Relaxed surfaces of In3TlO8H4 (P-1)

Miller indices refer to the conventional cell with roughly a = 6.2 Å, b = 4.6 Å, c = 6.2 Å, alpha = 90.3°, beta = 116.3°, gamma = 89.7°. A slab's termination, or an adsorbate's site, needn't be the most stable one. Unless it was free, the lattice is the bulk crystal's, which may come from another functional.

A (10-1) slab (8 H, 6 In, 16 O and 2 Tl atoms), relaxed in r2SCAN+rVV10 with the first 16 atoms held:
32
Lattice="4.5607 0 0 0.0668 6.5786 0 0 0 23.8305" pbc="T T F"
O 3.494 0.002 9.867
O 3.57 3.314 9.963
H 0.13 0.037 10.637
In 2.289 1.671 10.594
H 4.448 3.304 10.551
In 2.322 4.96 10.594
O 1.007 0.027 11.225
O 1.083 3.339 11.321
O 3.358 1.703 12.509
O 3.269 4.925 12.536
H 2.435 4.93 13.149
Tl 4.544 0.052 13.249
In 4.577 3.341 13.249
H 2.159 1.752 13.348
O 1.325 1.757 13.961
O 1.236 4.979 13.988
O 3.487 1.442 6.967
O 3.627 4.889 7.173
H 2.616 1.498 7.43
Tl 0.042 3.216 7.865
H 2.342 4.969 7.957
In 4.596 6.529 8.03
O 1.268 1.618 8.577
O 1.507 5.024 8.575
O 3.635 3.348 15.235
O 3.603 0.07 15.34
In 2.376 1.724 15.838
In 2.37 5.012 15.772
H 0.455 3.375 16.316
H 0.405 0.088 16.358
O 1.32 0.089 16.746
O 1.354 3.377 16.736

A (111) slab (16 H, 12 In, 32 O and 4 Tl atoms), relaxed in r2SCAN+rVV10 with the first 32 atoms held:
64
Lattice="7.7413 0 0 0.4824 7.7504 0 0 0 23.5949" pbc="T T F"
O 1.812 0.648 9.855
O 4.673 1.712 9.866
O 5.805 4.448 9.871
O 1.075 5.484 9.873
H 4.89 4.434 10.355
H 0.959 4.574 10.398
H 4.474 0.474 10.542
In 2.716 2.524 10.47
In 6.587 2.524 10.47
In 2.958 6.4 10.47
Tl 6.828 6.4 10.47
H 0.543 0.615 10.585
O 7.369 0.601 11.069
O 0.76 3.337 11.074
O 3.62 4.401 11.085
O 4.841 7.316 11.067
O 3.088 1.923 12.526
O 6.1 2.959 12.528
O 7.32 5.874 12.51
O 2.439 6.938 12.521
H 2.174 1.91 13.01
In 0 0 13.125
In 3.871 0 13.125
H 5.984 2.05 13.053
In 0.241 3.875 13.125
Tl 4.112 3.875 13.125
H 2.24 5.7 13.197
H 6.05 5.841 13.24
O 5.785 0.813 13.729
O 0.904 1.876 13.74
O 2.124 4.791 13.722
O 5.135 5.827 13.724
O 3.349 0.452 7.04
O 4.626 3.195 7.112
O 0.969 6.954 7.083
O 7.355 4.377 7.219
H 3.686 3.184 7.438
H 7.777 6.975 7.425
H 3.731 7.298 7.436
H 7.277 3.429 7.517
Tl 1.291 1.145 7.802
In 1.548 5.021 7.848
In 5.384 5.03 7.846
In 5.128 1.193 7.894
O 7.041 1.962 8.333
O 2.226 3.078 8.307
O 3.465 5.817 8.345
O 6.273 6.911 8.316
O 7.475 4.458 15.25
O 3.417 0.563 15.262
O 4.667 3.364 15.278
O 0.973 7.197 15.287
In 5.33 1.332 15.701
In 5.556 5.245 15.749
In 1.651 5.254 15.747
Tl 1.425 1.379 15.793
H 3.663 6.846 16.078
H 7.209 2.977 16.159
H 3.163 3.3 16.17
H 7.254 7.091 16.157
O 3.585 5.898 16.376
O 2.23 3.321 16.512
O 6.314 7.08 16.483
O 7.109 2.072 16.555

A (-111) slab (12 H, 9 In, 24 O and 3 Tl atoms), relaxed in r2SCAN+rVV10 with the first 20 atoms held:
48
Lattice="6.579 0 0 -3.1917 6.9877 0 0 0 24.6413" pbc="T T F"
H -1.624 5.509 10.431
H 0.038 2.134 10.511
H 3.303 1.889 10.665
H 1.773 5.502 10.746
O -0.009 0.771 10.919
O 3.304 0.872 10.95
O 1.771 5.425 11.778
O -1.587 5.366 11.888
In 1.647 0.529 12.321
In 4.937 0.529 12.321
Tl 0.052 4.023 12.321
In 3.341 4.023 12.321
O 1.691 2.679 12.753
O 4.911 2.62 12.863
O -0.009 0.186 13.691
O 3.303 0.287 13.722
H 4.909 2.544 13.895
H 3.379 6.157 13.976
H 0.065 5.911 14.13
H 1.727 2.536 14.211
H 3.343 4.288 6.647
H 5.259 1.561 7.095
O 3.38 3.638 7.352
O 0.072 4.304 7.684
O 5.164 1.421 8.046
O 1.749 1.174 8.229
Tl 0.101 6.726 8.619
In 1.717 3.494 8.704
In -1.571 3.561 8.758
In 0.073 0.141 8.969
O 1.88 5.759 9.201
O -1.709 5.61 9.408
O 0.061 3.13 10.185
O 3.346 3.276 10.172
O 3.336 4.769 14.469
O 0.042 4.915 14.457
O 1.812 2.436 15.234
O 4.802 2.286 15.441
In 3.222 0.917 15.672
In 1.674 4.484 15.883
In -1.614 4.552 15.937
Tl 0.002 1.319 16.022
O -1.646 6.871 16.413
O 1.518 6.625 16.596
O 0.031 3.741 16.958
O 3.302 4.408 17.289
H 1.423 6.485 17.547
H 3.339 3.757 17.994

A (10-1) slab (12 H, 9 In, 24 O and 3 Tl atoms), relaxed in r2SCAN+rVV10 with the first 20 atoms held:
48
Lattice="4.5607 0 0 0.0668 6.5786 0 0 0 29.1397" pbc="T T F"
O 1.007 0.027 11.225
O 1.083 3.339 11.321
O 3.358 1.703 12.509
O 3.269 4.925 12.536
H 2.435 4.93 13.149
Tl 4.544 0.052 13.249
In 4.577 3.341 13.249
H 2.159 1.752 13.348
O 1.325 1.757 13.961
O 1.236 4.979 13.988
O 3.511 3.343 15.176
O 3.52 0.077 15.273
H 4.397 0.067 15.86
In 2.272 1.722 15.903
H 0.146 3.378 15.946
In 2.305 5.012 15.903
O 1.024 3.368 16.534
O 1.033 0.101 16.63
O 3.219 1.687 17.845
O 3.375 5.044 17.818
O 3.471 1.442 6.978
O 3.617 4.909 7.177
H 2.594 1.505 7.431
Tl 0.036 3.225 7.833
H 2.329 4.983 7.944
In 4.569 6.542 8.072
O 1.256 1.628 8.563
O 1.496 5.035 8.567
O 3.485 0.015 9.933
O 3.564 3.298 9.922
H 4.428 3.293 10.515
In 2.268 1.686 10.576
In 2.312 4.942 10.577
H 0.093 0.046 10.672
H 2.36 1.685 18.441
In 4.538 0.09 18.558
Tl 4.538 3.392 18.638
H 2.216 5.08 18.615
O 1.206 1.705 19.274
O 1.375 5.1 19.266
O 3.594 0.093 20.559
O 3.621 3.389 20.691
In 2.31 1.745 21.081
In 2.387 5.054 21.151
H 0.396 0.116 21.631
H 0.421 3.409 21.704
O 1.296 0.12 22.054
O 1.347 3.408 22.06

A (1-11) slab (24 H, 18 In, 48 O and 6 Tl atoms), relaxed in r2SCAN+rVV10 with the first 32 atoms held:
96
Lattice="7.6821 0 0 0.4069 7.7351 0 0 0 29.0901" pbc="T T F"
O 3.214 2.011 12.561
O 6.06 3.089 12.568
O 2.505 6.901 12.611
O 7.284 5.939 12.688
H 3.43 6.969 13.115
Tl 1.311 1.209 13.205
In 5.152 1.209 13.205
H 3.359 3.305 13.232
In 1.515 5.077 13.205
In 5.356 5.077 13.205
H 7.352 6.848 13.177
H 7.281 3.184 13.295
O 3.427 4.215 13.721
O 7.09 0.407 13.848
O 0.524 3.252 13.799
O 4.651 7.064 13.842
O 5.892 4.549 15.242
O 1.056 5.627 15.249
O 4.776 1.704 15.291
O 1.873 0.742 15.369
H 5.701 1.772 15.796
H 1.941 1.651 15.858
Tl 3.989 3.747 15.885
In 7.83 3.747 15.885
H 6.037 5.844 15.913
In 4.192 7.615 15.885
In 8.033 7.615 15.885
H 2.277 5.722 15.975
O 6.105 6.753 16.402
O 6.922 1.867 16.522
O 2.086 2.945 16.529
O 3.202 5.79 16.479
O 4.714 1.87 7.127
O 6.09 4.581 7.08
O 1.955 0.7 7.154
O 1.038 5.753 7.229
H 6.127 5.536 7.367
H 2.004 1.641 7.462
H 5.646 1.892 7.487
H 1.981 5.777 7.536
Tl 4.135 3.928 7.809
In 3.895 0.097 7.931
In 0.118 0.024 7.961
In 0.272 3.91 7.96
O 6.241 7.017 8.209
O 7.082 2.006 8.379
O 2.193 3.094 8.387
O 3.454 5.933 8.375
O 3.393 0.561 9.931
O 4.599 3.364 9.991
O 7.457 4.36 9.956
O 1 7.184 9.953
Tl 6.655 6.35 10.386
In 2.687 2.488 10.467
In 6.532 2.543 10.5
H 4.662 4.276 10.502
In 2.926 6.398 10.461
H 4.661 0.647 10.647
H 0.693 0.731 10.583
H 1.053 4.469 10.65
O 0.76 1.689 11.016
O 5.591 0.689 11.116
O 1.975 4.49 11.131
O 4.765 5.562 11.177
O 0.942 7.13 17.913
O 3.326 0.467 17.959
O 7.392 4.267 17.974
O 4.54 3.268 18.075
H 4.247 0.488 18.44
H 0.639 4.309 18.443
H 4.607 4.225 18.508
H 0.638 0.681 18.589
In 6.45 2.413 18.59
In 2.613 2.469 18.624
In 2.781 6.294 18.629
Tl 6.734 6.341 18.704
O 5.525 0.596 19.134
O 0.701 1.593 19.099
O 4.707 5.507 19.137
O 1.907 4.396 19.159
O 3.107 1.862 20.703
O 5.901 2.951 20.712
O 2.254 6.759 20.715
O 7.149 5.674 20.881
In 5.028 1.046 21.13
In 5.183 4.932 21.129
In 1.405 4.859 21.159
Tl 1.165 1.028 21.281
H 7.336 3.064 21.603
H 3.296 3.315 21.628
H 3.726 6.915 21.554
H 7.262 7.155 21.723
O 3.345 4.257 21.936
O 4.669 6.938 21.861
O 6.892 0.376 22.01
O 0.586 3.087 21.963

A (111) slab (24 H, 18 In, 48 O and 6 Tl atoms), relaxed in r2SCAN+rVV10 with the first 32 atoms held:
96
Lattice="7.7413 0 0 0.4824 7.7504 0 0 0 28.9047" pbc="T T F"
O 3.088 1.923 12.526
O 6.1 2.959 12.528
O 7.32 5.874 12.51
O 2.439 6.938 12.521
H 2.174 1.91 13.01
In 0 0 13.125
In 3.871 0 13.125
H 5.984 2.05 13.053
In 0.241 3.875 13.125
Tl 4.112 3.875 13.125
H 2.24 5.7 13.197
H 6.05 5.841 13.24
O 5.785 0.813 13.729
O 0.904 1.876 13.74
O 2.124 4.791 13.722
O 5.135 5.827 13.724
O 3.383 0.435 15.183
O 4.603 3.35 15.165
O 7.464 4.413 15.176
O 0.854 7.149 15.181
H 7.681 7.136 15.665
H 3.75 7.276 15.708
Tl 1.396 1.351 15.78
In 5.266 1.351 15.78
In 1.637 5.226 15.78
In 5.507 5.226 15.78
H 7.265 3.176 15.852
H 3.334 3.316 15.895
O 7.149 2.267 16.376
O 2.419 3.303 16.379
O 3.551 6.039 16.384
O 6.411 7.102 16.395
O 0.943 6.94 7.031
O 3.292 0.437 7.063
O 4.605 3.155 7.135
O 7.319 4.366 7.216
H 7.741 6.962 7.342
H 3.652 3.159 7.411
H 3.693 7.262 7.421
H 7.256 3.412 7.481
Tl 1.26 1.081 7.839
In 5.076 1.166 7.914
In 1.497 5.027 7.887
In 5.356 5.003 7.869
O 6.241 6.908 8.246
O 7.017 1.924 8.321
O 2.171 3.054 8.294
O 3.445 5.799 8.31
O 1.847 0.641 9.935
O 4.657 1.709 9.92
O 5.824 4.441 9.898
O 1.069 5.558 9.869
In 2.744 2.545 10.363
In 6.589 2.494 10.391
H 4.898 4.435 10.403
Tl 6.892 6.441 10.384
In 2.938 6.388 10.454
H 4.465 0.416 10.579
H 0.623 0.631 10.596
H 0.875 4.279 10.581
O 0.768 3.357 11.042
O 3.612 4.399 11.04
O 7.401 0.639 11.074
O 4.871 7.244 11.053
O 5.848 4.587 17.831
O 1.895 0.827 17.864
O 4.739 1.869 17.862
O 1.119 5.733 17.851
H 4.632 0.947 18.324
H 4.884 4.595 18.309
H 1.042 4.81 18.326
H 0.609 0.791 18.501
In 2.764 2.681 18.542
In 6.66 2.732 18.514
Tl 6.839 6.536 18.521
In 3.052 6.588 18.451
O 7.424 0.785 19.007
O 0.85 3.517 18.985
O 3.661 4.585 18.969
O 4.921 7.419 19.036
O 3.336 2.172 20.611
O 6.231 3.302 20.583
O 2.545 7.177 20.594
O 7.49 6.068 20.658
In 0.152 0.223 21.035
In 4.01 0.199 21.018
In 0.431 4.06 20.991
Tl 4.247 4.145 21.066
H 5.993 1.814 21.423
H 1.855 2.067 21.493
H 2.297 5.714 21.484
H 5.99 6.014 21.563
O 5.929 0.86 21.688
O 0.902 2.071 21.769
O 2.215 4.789 21.842
O 5.047 6.037 21.874
